Relaxed structures from a DFT study of Ru on Hf's site at the coherent twin boundary through the cations on (111) in HfN (Fm-3m)

They can include metastable forms and reference structures, such as a clean host or a free molecule. Learned potentials proposed many of the starting structures, and made any amorphous part.

A guest at one site (Hf125N126Ru), relaxed in r2SCAN:
252
Lattice="9.6 0 0 -4.8 8.3139 0 0 0 36.7369" pbc="T T T"
Ru 1.6 0.924 1.22
Hf 6.4 3.695 1.243
Hf 1.6 6.466 1.229
Hf 4.782 0.921 1.253
Hf 8.018 0.921 1.253
Hf 0.011 3.681 1.253
Hf 3.189 3.681 1.253
Hf -1.607 6.483 1.253
Hf 4.807 6.483 1.253
N 0.006 1.844 2.543
N 3.194 1.844 2.543
N 6.4 1.836 2.525
N -1.59 4.624 2.525
N 1.6 4.615 2.538
N 4.79 4.624 2.525
N -3.2 7.397 2.543
N -0.004 7.392 2.538
N 3.204 7.392 2.538
Hf 0.015 0.008 3.825
Hf 3.185 0.008 3.825
Hf 1.6 2.754 3.825
Hf 0.006 5.546 3.835
Hf 3.194 5.546 3.835
Hf 1.6 8.307 3.835
Hf 4.859 2.805 3.864
Hf 7.941 2.805 3.864
Hf 6.4 5.475 3.864
N 1.6 0.924 5.169
N 4.782 0.921 5.16
N 8.018 0.921 5.16
N 0.011 3.681 5.16
N 3.189 3.681 5.16
N 6.4 3.695 5.213
N -1.607 6.483 5.16
N 1.6 6.466 5.176
N 4.807 6.483 5.16
Hf 0.006 1.844 6.467
Hf 3.194 1.844 6.467
Hf 6.4 1.855 6.453
Hf -1.606 4.615 6.453
Hf 1.6 4.629 6.471
Hf 4.806 4.615 6.453
Hf -3.2 7.397 6.467
Hf 0.009 7.385 6.471
Hf 3.191 7.385 6.471
N 6.4 0.005 7.724
N -1.6 2.771 7.725
N 1.6 2.774 7.721
N 4.8 2.771 7.725
N -3.2 5.542 7.725
N -0.004 5.54 7.724
N 3.204 5.54 7.724
N -1.598 8.312 7.721
N 4.798 8.312 7.721
Hf 1.6 0.924 9.117
Hf 4.8 0.924 9.114
Hf 8 0.924 9.114
Hf 0 3.695 9.114
Hf 3.2 3.695 9.114
Hf 6.4 3.695 9.122
Hf -1.6 6.466 9.114
Hf 1.6 6.466 9.117
Hf 4.8 6.466 9.114
N -1.598 2.77 10.507
N 1.6 2.774 10.506
N 4.798 2.77 10.507
N -3.2 5.545 10.507
N 0.002 5.544 10.507
N 3.198 5.544 10.507
N -1.598 8.313 10.506
N 1.6 8.312 10.507
N 4.798 8.313 10.506
Hf 0.001 1.847 11.767
Hf 3.199 1.847 11.767
Hf 6.4 1.847 11.765
Hf -1.6 4.619 11.765
Hf 1.6 4.619 11.771
Hf 4.8 4.619 11.765
Hf -3.2 7.391 11.767
Hf 0 7.39 11.771
Hf 3.2 7.39 11.771
N 1.6 0.924 13.059
N 4.801 0.926 13.06
N 7.999 0.926 13.06
N -0.002 3.695 13.06
N 3.202 3.695 13.06
N 6.4 3.695 13.058
N -1.601 6.465 13.06
N 1.6 6.466 13.06
N 4.801 6.465 13.06
Hf 0 0 14.391
Hf 3.2 0 14.391
Hf -1.6 2.771 14.391
Hf 1.6 2.771 14.391
Hf 4.8 2.771 14.391
Hf -3.2 5.543 14.391
Hf 0.001 5.543 14.391
Hf 3.199 5.543 14.391
Hf 1.6 8.312 14.391
N 0 1.847 15.698
N 3.2 1.847 15.698
N 6.4 1.847 15.697
N -1.6 4.619 15.697
N 1.6 4.618 15.699
N 4.8 4.619 15.697
N -3.2 7.39 15.698
N -0.001 7.39 15.699
N 3.201 7.39 15.699
Hf 1.6 0.924 16.995
Hf 4.801 0.925 16.995
Hf 7.999 0.925 16.995
Hf -0.001 3.695 16.995
Hf 3.201 3.695 16.995
Hf 6.4 3.695 16.993
Hf -1.6 6.465 16.995
Hf 1.6 6.466 16.994
Hf 4.8 6.465 16.995
N 0 0 18.303
N 3.2 0 18.303
N -1.6 2.771 18.305
N 1.6 2.772 18.303
N 4.8 2.771 18.305
N -3.2 5.542 18.305
N 0.001 5.543 18.305
N 3.199 5.543 18.305
N 1.6 8.313 18.305
Hf 0.001 1.847 19.615
Hf 3.199 1.847 19.615
Hf 6.4 1.848 19.614
Hf -1.601 4.618 19.614
Hf 1.6 4.617 19.615
Hf 4.801 4.618 19.614
Hf -3.2 7.391 19.615
Hf -0.002 7.391 19.615
Hf 3.202 7.391 19.615
N 1.6 0.924 20.914
N 4.801 0.924 20.912
N 7.999 0.924 20.912
N 0 3.696 20.912
N 3.2 3.696 20.912
N 6.4 3.695 20.914
N -1.599 6.466 20.912
N 1.6 6.466 20.912
N 4.8 6.466 20.912
Hf 0 0 22.219
Hf 3.2 0 22.219
Hf 6.4 0.001 22.22
Hf -1.599 2.771 22.219
Hf 1.6 2.772 22.219
Hf 4.799 2.771 22.219
Hf -3.2 5.543 22.219
Hf -0.001 5.542 22.22
Hf 3.201 5.542 22.22
N 0 1.848 23.549
N 3.2 1.848 23.549
N 6.4 1.848 23.55
N -1.601 4.618 23.55
N 1.6 4.619 23.55
N 4.801 4.618 23.55
N -3.2 7.39 23.549
N 0 7.39 23.55
N 3.2 7.39 23.55
Hf 1.6 0.924 24.84
Hf 4.8 0.924 24.842
Hf 8 0.924 24.842
Hf -0.001 3.695 24.842
Hf 3.201 3.695 24.842
Hf 6.4 3.695 24.844
Hf -1.601 6.466 24.842
Hf 1.6 6.466 24.839
Hf 4.801 6.466 24.842
N 0 0 26.104
N 3.2 0 26.104
N -1.599 2.771 26.104
N 1.6 2.771 26.104
N 4.799 2.771 26.104
N -3.2 5.544 26.104
N 0.002 5.544 26.105
N 3.198 5.544 26.105
N 1.6 8.312 26.105
Hf 0 1.848 27.496
Hf 3.2 1.848 27.496
Hf 6.4 1.848 27.496
Hf -1.6 4.619 27.496
Hf 1.6 4.618 27.496
Hf 4.8 4.619 27.496
Hf -3.2 7.39 27.496
Hf -0.001 7.39 27.496
Hf 3.201 7.39 27.496
N 0 0 28.887
N 3.2 0 28.887
N 6.4 0.004 28.89
N 1.6 2.771 28.887
N 4.803 2.773 28.884
N 7.997 2.773 28.884
N -0.003 5.541 28.89
N 3.203 5.541 28.89
N 6.4 5.539 28.884
Hf 4.796 0.93 30.144
Hf 8.004 0.93 30.144
Hf -0.003 3.688 30.144
Hf 3.203 3.688 30.144
Hf -1.607 6.467 30.144
Hf 1.6 6.466 30.121
Hf 4.807 6.467 30.144
Hf 1.6 0.924 30.151
Hf 6.4 3.695 30.161
N 6.4 1.837 31.433
N -0.005 1.85 31.441
N 3.205 1.85 31.441
N -1.591 4.624 31.433
N 1.6 4.629 31.437
N 4.791 4.624 31.433
N -3.2 7.385 31.441
N 0.009 7.385 31.437
N 3.191 7.385 31.437
Hf 0.011 0.006 32.772
Hf 3.189 0.006 32.772
Hf 6.4 0.014 32.783
Hf 1.6 2.759 32.772
Hf 4.805 2.774 32.769
Hf 7.995 2.774 32.769
Hf -0.012 5.536 32.783
Hf 3.212 5.536 32.783
Hf 6.4 5.537 32.769
N 1.6 6.466 34.031
N 1.6 0.924 34.094
N 4.783 0.922 34.085
N 8.017 0.922 34.085
N 0.01 3.682 34.085
N 3.19 3.682 34.085
N 6.4 3.695 34.081
N -1.607 6.482 34.085
N 4.807 6.482 34.085
Hf 1.6 4.67 35.341
Hf 0.044 7.364 35.341
Hf 3.156 7.364 35.341
Hf 0.004 1.845 35.38
Hf 3.196 1.845 35.38
Hf 6.4 1.845 35.371
Hf -1.598 4.62 35.371
Hf 4.798 4.62 35.371
Hf -3.2 7.395 35.38
N 0.001 0 36.674
N 3.199 0 36.674
N 6.4 0.014 36.687
N -1.593 2.767 36.681
N 1.6 2.77 36.674
N 4.793 2.767 36.681
N -0.012 5.536 36.687
N 3.212 5.536 36.687
N -3.2 5.55 36.681

A guest at one site (Hf125N126Ru), relaxed in r2SCAN:
252
Lattice="9.6 0 0 -4.8 8.3139 0 0 0 36.7369" pbc="T T T"
Hf 1.596 0.926 1.243
Hf 6.404 3.693 1.245
Hf 1.6 6.466 1.239
Hf 4.8 0.93 1.25
Hf 8.001 0.931 1.25
Hf -0.006 3.69 1.25
Hf 3.201 3.692 1.252
Hf -1.605 6.463 1.25
Hf 4.803 6.468 1.252
N 1.6 4.616 2.54
N 4.798 4.62 2.539
N -0.005 7.393 2.54
N 3.203 7.391 2.54
N 0.001 1.847 2.561
N 3.197 1.844 2.553
N 6.396 1.843 2.552
N -1.598 4.624 2.552
N -3.198 7.395 2.553
Hf 0.009 5.547 3.849
Hf 1.601 8.304 3.849
Hf 3.196 0.002 3.861
Hf 1.602 2.771 3.862
Hf 4.801 2.782 3.856
Hf 7.985 2.78 3.851
Hf 3.197 5.544 3.853
Hf 6.391 5.536 3.856
Hf -4.799 8.312 3.862
N 1.617 6.456 5.147
N 1.587 0.931 5.197
N 4.787 0.931 5.175
N 8.012 0.943 5.188
N -0.011 3.675 5.188
N 3.194 3.674 5.187
N 6.401 3.694 5.183
N -1.613 6.474 5.175
N 4.815 6.482 5.187
Hf 0.036 7.369 6.433
Hf 0.007 1.844 6.53
Hf 3.183 1.819 6.518
Hf 6.38 1.853 6.47
Hf -1.614 4.633 6.47
Hf 1.597 4.642 6.451
Hf 4.794 4.622 6.455
Hf -3.184 7.419 6.518
Hf 3.178 7.381 6.451
N 6.394 0.002 7.73
N 1.62 2.833 7.725
N 4.768 2.76 7.745
N 7.968 2.79 7.725
N -0.005 5.547 7.73
N 3.195 5.545 7.738
N -3.207 5.576 7.745
N -1.509 8.262 7.688
N 4.756 8.266 7.725
Hf 4.781 0.879 9.121
Hf 7.959 0.93 9.121
Ru 1.019 1.259 9.121
Hf -0.026 3.728 9.121
Hf 3.187 3.728 9.121
Hf 6.365 3.715 9.121
Hf -1.571 6.505 9.121
Hf 1.582 6.477 9.121
Hf 4.765 6.461 9.121
N 6.394 0.002 10.511
N 1.62 2.833 10.517
N 4.768 2.76 10.496
N 7.968 2.79 10.517
N -0.005 5.547 10.511
N 3.195 5.545 10.503
N -3.207 5.576 10.496
N 4.756 8.266 10.517
N -1.509 8.262 10.553
Hf 0.007 1.844 11.711
Hf 3.183 1.819 11.724
Hf -3.184 7.419 11.724
Hf 6.38 1.853 11.772
Hf -1.614 4.633 11.772
Hf 1.597 4.642 11.79
Hf 4.794 4.622 11.786
Hf 0.036 7.369 11.808
Hf 3.178 7.381 11.79
N 1.587 0.931 13.044
N 4.787 0.931 13.067
N 8.012 0.943 13.053
N -0.011 3.675 13.053
N 3.194 3.674 13.055
N 6.401 3.694 13.059
N -1.613 6.474 13.067
N 1.617 6.456 13.095
N 4.815 6.482 13.055
Hf 3.196 0.002 14.381
Hf 1.602 2.771 14.379
Hf 4.801 2.782 14.386
Hf 7.985 2.78 14.391
Hf 0.009 5.547 14.392
Hf 3.197 5.544 14.389
Hf 6.391 5.536 14.386
Hf -4.799 8.312 14.379
Hf 1.601 8.304 14.392
N 0.001 1.847 15.68
N 3.197 1.844 15.689
N 6.396 1.843 15.69
N -1.598 4.624 15.69
N 1.6 4.616 15.702
N 4.798 4.62 15.702
N -3.198 7.395 15.689
N -0.005 7.393 15.702
N 3.203 7.391 15.702
Hf 1.596 0.926 16.998
Hf 4.8 0.93 16.991
Hf 8.001 0.931 16.991
Hf -0.006 3.69 16.991
Hf 3.201 3.692 16.99
Hf 6.404 3.693 16.996
Hf -1.605 6.463 16.991
Hf 1.6 6.466 17.002
Hf 4.803 6.468 16.99
N 3.201 -0.001 18.298
N 6.399 0 18.299
N -1.601 2.772 18.309
N 1.601 2.775 18.301
N 4.798 2.774 18.305
N 0 5.543 18.299
N 3.201 5.542 18.3
N 6.397 5.543 18.305
N 4.797 8.311 18.301
Hf 0.001 1.847 19.607
Hf 3.198 1.846 19.611
Hf 6.398 1.844 19.609
Hf -1.598 4.622 19.609
Hf 1.598 4.62 19.614
Hf 4.797 4.62 19.612
Hf -3.199 7.393 19.611
Hf -0.002 7.391 19.614
Hf 3.198 7.391 19.614
N 1.597 0.925 20.912
N 4.799 0.926 20.91
N 8.002 0.927 20.909
N -0.002 3.692 20.909
N 3.2 3.694 20.907
N 6.401 3.695 20.906
N -1.602 6.466 20.91
N 1.599 6.467 20.908
N 4.801 6.467 20.907
Hf 3.201 0 22.212
Hf 6.4 -0.001 22.214
Hf 1.601 2.775 22.214
Hf 4.799 2.773 22.214
Hf 7.998 2.772 22.216
Hf 0.001 5.543 22.214
Hf 3.199 5.543 22.214
Hf 6.398 5.542 22.214
Hf 4.797 8.311 22.214
N 0.001 1.847 23.544
N 3.199 1.846 23.546
N 6.398 1.846 23.545
N -1.599 4.621 23.545
N 1.598 4.618 23.547
N 4.799 4.619 23.546
N -3.199 7.392 23.546
N -0.003 7.392 23.548
N 3.2 7.392 23.547
Hf 1.598 0.925 24.839
Hf 4.801 0.926 24.84
Hf 7.998 0.925 24.838
Hf -0.002 3.696 24.838
Hf 3.2 3.697 24.837
Hf 6.4 3.695 24.834
Hf -1.602 6.464 24.84
Hf 1.6 6.466 24.834
Hf 4.799 6.466 24.837
N 3.2 0 26.096
N 6.399 0 26.098
N 9.599 0 26.098
N -1.601 2.772 26.099
N 1.6 2.772 26.098
N 4.799 2.773 26.098
N -0.001 5.543 26.098
N 3.2 5.543 26.099
N 6.398 5.543 26.098
Hf -0.001 1.848 27.489
Hf 3.2 1.848 27.489
Hf 6.399 1.848 27.489
Hf -1.601 4.619 27.489
Hf 1.599 4.62 27.489
Hf 4.8 4.619 27.489
Hf -3.201 7.39 27.489
Hf 0 7.39 27.489
Hf 3.198 7.39 27.489
N 3.2 0 28.882
N 6.399 0 28.88
N 9.599 0 28.881
N -1.601 2.772 28.88
N 1.6 2.772 28.881
N 4.799 2.773 28.88
N -0.001 5.543 28.88
N 3.2 5.543 28.879
N 6.398 5.543 28.88
Hf 1.598 0.925 30.139
Hf 4.801 0.926 30.138
Hf 7.998 0.925 30.14
Hf -0.002 3.696 30.14
Hf 3.2 3.697 30.141
Hf 6.4 3.695 30.144
Hf -1.602 6.464 30.138
Hf 1.6 6.466 30.144
Hf 4.799 6.466 30.141
N 0.001 1.847 31.434
N 3.199 1.846 31.432
N 6.398 1.846 31.434
N -1.599 4.621 31.434
N 1.598 4.618 31.431
N 4.799 4.619 31.433
N -3.199 7.392 31.432
N -0.003 7.392 31.43
N 3.2 7.392 31.431
Hf 3.201 0 32.766
Hf 6.4 -0.001 32.765
Hf 1.601 2.775 32.764
Hf 4.799 2.773 32.764
Hf 7.998 2.772 32.762
Hf 0.001 5.543 32.765
Hf 3.199 5.543 32.764
Hf 6.398 5.542 32.764
Hf 4.797 8.311 32.764
N 1.597 0.925 34.066
N 4.799 0.926 34.068
N 8.002 0.927 34.07
N -0.002 3.692 34.07
N 3.2 3.694 34.071
N 6.401 3.695 34.073
N -1.602 6.466 34.068
N 1.599 6.467 34.07
N 4.801 6.467 34.071
Hf 0.001 1.847 35.372
Hf 3.198 1.846 35.367
Hf 6.398 1.844 35.369
Hf -1.598 4.622 35.369
Hf 1.598 4.62 35.364
Hf 4.797 4.62 35.367
Hf -3.199 7.393 35.367
Hf -0.002 7.391 35.364
Hf 3.198 7.391 35.364
N 3.201 -0.001 36.681
N 6.399 0 36.679
N -1.601 2.772 36.669
N 1.601 2.775 36.677
N 4.798 2.774 36.674
N 0 5.543 36.679
N 3.201 5.542 36.678
N 6.397 5.543 36.674
N 4.797 8.311 36.677

A guest at one site (Hf125N126Ru), relaxed in r2SCAN with forces of up to 0.10 eV/Å left:
252
Lattice="9.6 0 0 -4.8 8.3139 0 0 0 36.7369" pbc="T T T"
Hf 1.579 0.915 1.24
Hf 4.82 0.915 1.24
Hf 8 0.912 1.217
Hf -0.011 3.693 1.227
Hf 6.41 3.693 1.227
Hf -1.6 6.418 1.215
Hf 1.612 6.458 1.237
Hf 4.787 6.458 1.237
Hf 3.2 3.71 1.251
N 3.2 1.827 2.51
N -3.179 7.384 2.527
N -0.022 7.384 2.527
N 3.2 7.414 2.508
N 0.017 1.862 2.554
N 6.382 1.862 2.554
N -1.6 4.603 2.578
N 1.591 4.564 2.558
N 4.808 4.564 2.558
Hf 8 2.737 3.838
Hf 0.038 5.545 3.837
Hf 6.361 5.545 3.837
Hf 3.2 5.576 3.787
Hf -1.6 8.279 3.822
Hf 1.629 8.281 3.805
Hf 4.77 8.281 3.805
Hf 1.671 2.736 3.926
Hf 4.729 2.736 3.926
N 1.399 0.868 5.078
N 5 0.868 5.078
N 3.2 3.902 5.143
N 8 0.942 5.186
N 0.002 3.687 5.183
N 6.397 3.687 5.183
N -1.6 6.393 5.156
N 1.592 6.463 5.19
N 4.807 6.463 5.19
Ru 3.2 1.322 5.947
Hf 3.2 7.396 6.437
Hf 0.064 1.86 6.516
Hf 6.336 1.86 6.516
Hf -1.6 4.619 6.515
Hf 1.633 4.578 6.504
Hf 4.766 4.578 6.504
Hf -3.155 7.449 6.483
Hf -0.046 7.449 6.483
N 0.013 0.005 7.73
N 6.386 0.005 7.73
N 8 2.759 7.731
N -3.209 5.572 7.723
N 0.008 5.572 7.723
N 3.2 5.556 7.745
N 1.538 2.849 7.806
N 4.861 2.849 7.806
N -1.6 8.25 7.859
Hf 8 0.922 9.123
Hf 1.629 0.954 9.109
Hf 4.77 0.954 9.109
Hf 3.2 3.683 9.106
Hf 1.61 6.486 9.127
Hf 4.789 6.486 9.127
Hf -0.022 3.722 9.157
Hf 6.421 3.722 9.157
Hf -1.6 6.454 9.155
N 0.003 0.015 10.519
N 6.396 0.015 10.519
N -1.6 2.774 10.528
N 1.588 2.79 10.53
N 4.811 2.79 10.53
N -3.203 5.555 10.527
N 0.003 5.555 10.527
N 3.2 5.552 10.524
N -1.6 8.312 10.543
Hf 0 1.85 11.765
Hf 6.399 1.85 11.765
Hf 3.2 1.856 11.766
Hf -1.6 4.63 11.799
Hf 1.603 4.631 11.762
Hf 4.796 4.631 11.762
Hf -3.207 7.404 11.762
Hf 0.006 7.404 11.762
Hf 3.2 7.403 11.782
N 1.603 0.935 13.073
N 4.797 0.935 13.073
N 8 0.936 13.069
N 0.006 3.701 13.067
N 3.2 3.704 13.071
N 6.393 3.701 13.067
N -1.6 6.484 13.067
N 1.596 6.473 13.069
N 4.803 6.473 13.069
Hf -0.001 0.009 14.401
Hf 3.2 0.002 14.402
Hf 6.4 0.009 14.401
Hf -1.6 2.777 14.402
Hf 1.593 2.783 14.402
Hf 4.806 2.783 14.402
Hf -3.202 5.553 14.405
Hf 0.001 5.553 14.405
Hf 3.2 5.553 14.403
N 0.001 1.854 15.704
N 3.2 1.856 15.693
N 6.398 1.854 15.704
N -1.6 4.626 15.701
N 1.602 4.626 15.701
N 4.797 4.626 15.701
N -3.202 7.4 15.702
N 0.001 7.4 15.702
N 3.2 7.398 15.703
Hf 1.602 0.931 16.998
Hf 4.798 0.931 16.998
Hf 8 0.933 16.997
Hf 0.001 3.702 16.997
Hf 3.2 3.699 16.999
Hf 6.398 3.702 16.997
Hf -1.6 6.475 16.996
Hf 1.597 6.472 16.995
Hf 4.803 6.472 16.995
N -0.002 0.005 18.306
N 3.2 0.005 18.31
N 6.401 0.005 18.306
N -1.6 2.777 18.308
N 1.598 2.777 18.308
N 4.802 2.777 18.308
N -3.199 5.549 18.309
N -0.001 5.549 18.309
N 3.2 5.551 18.305
Hf 0 1.852 19.618
Hf 3.2 1.854 19.612
Hf 6.399 1.852 19.618
Hf -1.6 4.623 19.615
Hf 1.602 4.624 19.618
Hf 4.797 4.624 19.618
Hf -3.202 7.396 19.617
Hf 0.001 7.396 19.617
Hf 3.2 7.395 19.618
N 1.601 0.928 20.912
N 4.798 0.928 20.912
N 8 0.929 20.911
N 0 3.7 20.91
N 3.2 3.697 20.914
N 6.399 3.7 20.91
N -1.6 6.47 20.909
N 1.598 6.47 20.912
N 4.801 6.47 20.912
Hf 3.2 0.003 22.216
Hf 6.402 0.002 22.215
Hf 9.598 0.002 22.215
Hf -1.6 2.777 22.216
Hf 1.599 2.774 22.215
Hf 4.8 2.774 22.215
Hf -3.197 5.545 22.216
Hf -0.003 5.545 22.216
Hf 3.2 5.548 22.213
N 0.001 1.848 23.546
N 6.398 1.848 23.546
N 3.2 1.85 23.547
N -1.6 4.62 23.547
N 1.603 4.622 23.545
N 4.797 4.622 23.545
N -3.202 7.395 23.546
N 0.001 7.395 23.546
N 3.2 7.391 23.547
Hf 1.6 0.925 24.838
Hf 4.799 0.925 24.838
Hf 8 0.927 24.834
Hf -0.002 3.697 24.833
Hf 3.2 3.696 24.839
Hf 6.402 3.697 24.833
Hf -1.6 6.466 24.832
Hf 1.599 6.468 24.835
Hf 4.8 6.468 24.835
N 6.4 0 26.096
N 9.599 0 26.096
N -1.6 2.772 26.1
N 1.598 2.772 26.097
N 4.801 2.772 26.097
N -3.2 5.543 26.099
N -0.001 5.543 26.099
N 3.2 5.545 26.095
N -1.6 8.313 26.097
Hf 0 1.846 27.486
Hf 3.2 1.847 27.487
Hf 6.399 1.846 27.486
Hf -1.6 4.617 27.488
Hf 1.6 4.617 27.487
Hf 4.799 4.617 27.487
Hf -3.2 7.389 27.487
Hf -0.001 7.389 27.487
Hf 3.2 7.389 27.488
N 3.2 0.001 28.877
N 1.603 2.767 28.879
N 4.796 2.767 28.879
N 8 2.766 28.882
N 0.002 5.543 28.881
N 3.2 5.54 28.872
N 6.397 5.543 28.881
N -4.799 8.312 28.875
N 1.598 8.312 28.875
Hf 1.596 0.917 30.136
Hf 4.803 0.917 30.136
Hf 8 0.914 30.134
Hf 0.001 3.692 30.124
Hf 3.2 3.699 30.138
Hf 6.398 3.692 30.124
Hf -1.6 6.466 30.128
Hf 1.607 6.465 30.136
Hf 4.793 6.465 30.136
N 3.2 1.841 31.415
N 0 1.855 31.427
N 6.399 1.855 31.427
N -1.6 4.61 31.43
N 1.59 4.606 31.429
N 4.809 4.606 31.429
N -3.19 7.385 31.425
N -0.011 7.385 31.425
N 3.2 7.39 31.427
Hf 3.2 0.006 32.768
Hf 1.612 2.76 32.765
Hf 4.787 2.76 32.765
Hf 8 2.757 32.766
Hf 0.007 5.547 32.76
Hf 3.2 5.544 32.752
Hf 6.392 5.547 32.76
Hf 1.599 8.304 32.753
Hf 4.8 8.304 32.753
N -0.006 3.694 34.044
N 6.405 3.694 34.044
N 1.587 0.915 34.062
N 4.812 0.915 34.062
N 8 0.916 34.061
N 3.2 3.704 34.063
N -1.6 6.449 34.052
N 1.604 6.458 34.07
N 4.795 6.458 34.07
Hf 3.2 1.84 35.349
Hf 0.001 1.853 35.358
Hf 6.399 1.853 35.358
Hf -1.6 4.608 35.373
Hf 1.588 4.601 35.358
Hf 4.811 4.601 35.358
Hf -3.19 7.383 35.352
Hf -0.01 7.383 35.352
Hf 3.2 7.39 35.355
N 3.2 5.532 36.639
N -4.794 8.304 36.649
N 1.593 8.304 36.649
N 1.613 2.76 36.681
N 4.786 2.76 36.681
N 8 2.753 36.669
N 0.016 5.546 36.66
N 6.383 5.546 36.66
N -1.6 8.31 36.682
